Relaxed structures: Au5Sn with Fe on 2 of 20 Au sites and Zn on 1 of 4 Sn sites

The cell and atoms relaxed within their starting symmetry. The learned potential PET-MAD chose the sites of any additives.

The crystal (Au18Fe2Sn3Zn), relaxed in r2SCAN:
24
Lattice="7.5985 0.0207 0.0441 0.7538 7.4047 -0.0671 3.484 2.9899 7.5546" pbc="T T T"
Sn 4.639 7.421 0.024
Au 6.485 1.247 0.056
Au 2 7.192 1.062
Au 5.242 3.676 1.165
Au 2.682 2.424 1.294
Au 6.839 6.12 1.353
Au 7.674 2.154 2.548
Au 1.568 4.714 2.481
Au 4.182 5.917 2.52
Au 4.989 1.313 2.755
Au 6.347 4.376 3.71
Au 3.116 8.307 3.705
Zn 3.714 3.416 3.792
Sn 8.031 7.046 3.793
Au 8.665 3.238 5.032
Au 2.704 5.595 5.015
Au 5.4 6.982 4.994
Fe 6.904 9.318 5.127
Au 5.005 4.239 6.135
Au 4.255 9.292 6.16
Au 7.552 5.624 6.325
Au 9.155 8.062 6.261
Fe 6.522 7.974 7.402
Sn 3.922 6.703 7.516
